Relaxed surfaces of Hf2ReZn (Fm-3m)

Miller indices refer to the conventional cell with roughly a = 6.4 Å. A slab's termination, or an adsorbate's site, needn't be the most stable one. Unless it was free, the lattice is the bulk crystal's, which may come from another functional.

A (110) slab (8 Hf, 4 Re and 4 Zn atoms), relaxed in RPBE:
16
Lattice="4.7009 0 0 0 6.6481 0 0 0 22.0514" pbc="T T F"
Hf 2.35 1.603 7.534
Zn 0 3.324 7.455
Hf 2.35 5.045 7.534
Re 0 0 7.727
Hf 0 1.646 9.849
Re 2.35 3.324 9.793
Hf 0 5.002 9.849
Zn 2.35 0 9.885
Hf 2.35 1.678 12.203
Zn 0 3.324 12.166
Hf 2.35 4.97 12.203
Re 0 0 12.259
Re 2.35 3.324 14.324
Hf 0 1.721 14.518
Hf 0 4.927 14.518
Zn 2.35 0 14.596

A (110) slab with Cl added as an adsorbate (1 Cl, 16 Hf, 8 Re and 8 Zn atoms), relaxed in RPBE with the first 16 atoms held:
33
Lattice="4.7009 6.6481 0 -4.7009 6.6481 0 0 0 22.0514" pbc="T T F"
Zn 0 3.324 6.205
Zn 0 9.972 6.205
Hf -2.35 5.045 6.284
Hf 2.35 5.045 6.284
Hf -2.35 8.252 6.284
Hf 2.35 8.252 6.284
Re 0 0 6.477
Re 0 6.648 6.477
Re -2.35 3.324 8.543
Re 2.35 3.324 8.543
Hf 0 1.646 8.599
Hf 0 5.002 8.599
Zn -2.35 6.648 8.635
Zn 2.35 6.648 8.635
Hf 0 8.294 8.599
Hf 0 11.65 8.599
Hf -2.341 4.961 10.945
Hf 2.341 4.961 10.945
Hf -2.341 8.335 10.945
Hf 2.341 8.335 10.945
Re 0 0 10.982
Zn 0 3.337 10.953
Zn 0 9.96 10.953
Re 0 6.648 11.071
Re -2.351 3.324 13.075
Re 2.351 3.324 13.075
Zn -2.415 6.648 13.204
Zn 2.415 6.648 13.204
Hf 0 1.702 13.269
Hf 0 11.594 13.269
Hf 0 4.914 13.373
Hf 0 8.382 13.373
Cl 0 6.647 15.347

A (110) slab with Cl added as an adsorbate (1 Cl, 16 Hf, 8 Re and 8 Zn atoms), relaxed in RPBE with the first 16 atoms held:
33
Lattice="4.7009 6.6481 0 -4.7009 6.6481 0 0 0 22.0514" pbc="T T F"
Zn 0 3.324 6.205
Zn 0 9.972 6.205
Hf -2.35 5.045 6.284
Hf 2.35 5.045 6.284
Hf -2.35 8.252 6.284
Hf 2.35 8.252 6.284
Re 0 0 6.477
Re 0 6.648 6.477
Re -2.35 3.324 8.543
Re 2.35 3.324 8.543
Hf 0 1.646 8.599
Hf 0 5.002 8.599
Zn -2.35 6.648 8.635
Zn 2.35 6.648 8.635
Hf 0 8.294 8.599
Hf 0 11.65 8.599
Zn -0.02 3.324 10.946
Hf -2.371 4.969 10.936
Hf 2.33 8.327 10.936
Re -0.007 0.023 11.002
Hf 2.348 4.975 10.962
Re -0.007 6.625 11.002
Hf -2.353 8.322 10.962
Zn -0.064 9.972 10.951
Re -2.343 3.324 13.031
Re -2.169 9.972 13.123
Hf -0.064 1.692 13.312
Hf -0.064 4.956 13.312
Zn 2.365 6.607 13.334
Zn -2.336 6.69 13.334
Hf 0.018 8.348 13.273
Hf 0.018 11.597 13.273
Cl 0.95 3.324 15.161

A (110) slab with OH added as an adsorbate (1 H, 16 Hf, 1 O, 8 Re and 8 Zn atoms), relaxed in RPBE with the first 16 atoms held:
34
Lattice="4.7009 6.6481 0 -4.7009 6.6481 0 0 0 22.0514" pbc="T T F"
Zn 0 3.324 6.205
Zn 0 9.972 6.205
Hf -2.35 5.045 6.284
Hf 2.35 5.045 6.284
Hf -2.35 8.252 6.284
Hf 2.35 8.252 6.284
Re 0 0 6.477
Re 0 6.648 6.477
Re -2.35 3.324 8.543
Re 2.35 3.324 8.543
Hf 0 1.646 8.599
Hf 0 5.002 8.599
Zn -2.35 6.648 8.635
Zn 2.35 6.648 8.635
Hf 0 8.294 8.599
Hf 0 11.65 8.599
Hf -2.353 4.96 10.945
Hf 2.356 4.96 10.944
Hf -2.353 8.337 10.944
Hf 2.356 8.336 10.944
Zn 0.001 3.298 10.96
Re -0.003 6.648 10.987
Re 4.7 6.648 11.035
Zn 0.001 9.999 10.96
Re -2.345 3.32 13.084
Re -2.345 9.977 13.083
Zn -2.24 6.649 13.194
Zn 2.222 6.649 13.186
Hf -0.002 4.918 13.284
Hf -0.002 8.379 13.284
Hf -0.008 1.67 13.371
Hf -0.008 11.627 13.372
O 4.622 6.648 14.801
H 3.953 6.649 15.508

A (110) slab with OH added as an adsorbate (1 H, 16 Hf, 1 O, 8 Re and 8 Zn atoms), relaxed in RPBE with the first 16 atoms held:
34
Lattice="4.7009 6.6481 0 -4.7009 6.6481 0 0 0 22.0514" pbc="T T F"
Zn 0 3.324 6.205
Zn 0 9.972 6.205
Hf -2.35 5.045 6.284
Hf 2.35 5.045 6.284
Hf -2.35 8.252 6.284
Hf 2.35 8.252 6.284
Re 0 0 6.477
Re 0 6.648 6.477
Re -2.35 3.324 8.543
Re 2.35 3.324 8.543
Hf 0 1.646 8.599
Hf 0 5.002 8.599
Zn -2.35 6.648 8.635
Zn 2.35 6.648 8.635
Hf 0 8.294 8.599
Hf 0 11.65 8.599
Zn 0.015 3.324 10.942
Hf 2.372 4.971 10.938
Hf -2.329 8.325 10.938
Re 0.006 0.021 10.998
Hf -2.349 4.984 10.965
Re 0.005 6.627 10.998
Hf 2.352 8.313 10.964
Zn 0.072 9.972 10.953
Re 2.35 3.324 13.035
Re 2.154 9.972 13.091
Hf 0.062 1.706 13.308
Hf 0.062 4.942 13.308
Hf -0.012 8.345 13.267
Hf -0.012 11.6 13.267
Zn -2.366 6.62 13.363
Zn 2.334 6.677 13.363
O -0.889 3.325 14.58
H -1.149 3.325 15.515
